Relaxed structures from a DFT study of perovskite CaHfO3; (001) film at -1% biaxial strain

They can include metastable forms, forms that only their symmetry keeps from distorting, and reference structures, such as a clean host or a free molecule. Many lattices were held, and may come from another functional. Learned potentials proposed many of the starting structures, and made any amorphous part.

A crystal, started in the perovskite structure (CaHfO3), relaxed in PBEsol while clamped as a (001) film:
{"group": "P2_1/m", "cell": {"a": 5.519, "b": 7.869, "c": 5.705, "beta": 90.99}, "sites": [["Ca", "2e", 0.0156, 0.25, 0.5522], ["Ca", "2e", 0.4883, 0.25, 0.0521], ["Hf", "2a", 0, 0, 0], ["Hf", "2d", 0.5, 0, 0.5], ["O", "2e", 0.1089, 0.75, 0.0435], ["O", "2e", 0.3908, 0.75, 0.5385], ["O", "4f", 0.1975, 0.0593, 0.2996], ["O", "4f", 0.3019, 0.0555, 0.7993]]}

A crystal, started in the perovskite structure (CaHfO3), relaxed in r2SCAN+rVV10 while clamped as a (001) film:
{"group": "P2_1/m", "cell": {"a": 5.523, "b": 7.873, "c": 5.707, "beta": 90.99}, "sites": [["Ca", "2e", 0.015, 0.25, 0.5521], ["Ca", "2e", 0.4887, 0.25, 0.0521], ["Hf", "2a", 0, 0, 0], ["Hf", "2d", 0.5, 0, 0.5], ["O", "2e", 0.1074, 0.75, 0.0424], ["O", "2e", 0.3923, 0.75, 0.5374], ["O", "4f", 0.1972, 0.0581, 0.2998], ["O", "4f", 0.3022, 0.0545, 0.7995]]}

A crystal, started in the perovskite structure (CaHfO3), relaxed in LDA while clamped as a (001) film:
{"group": "P2_1/m", "cell": {"a": 5.462, "b": 7.796, "c": 5.66, "beta": 91.01}, "sites": [["Ca", "2e", 0.0167, 0.25, 0.5547], ["Ca", "2e", 0.4874, 0.25, 0.0545], ["Hf", "2a", 0, 0, 0], ["Hf", "2d", 0.5, 0, 0.5], ["O", "2e", 0.1119, 0.75, 0.0454], ["O", "2e", 0.3879, 0.75, 0.5402], ["O", "4f", 0.1964, 0.0611, 0.3004], ["O", "4f", 0.303, 0.057, 0.8002]]}
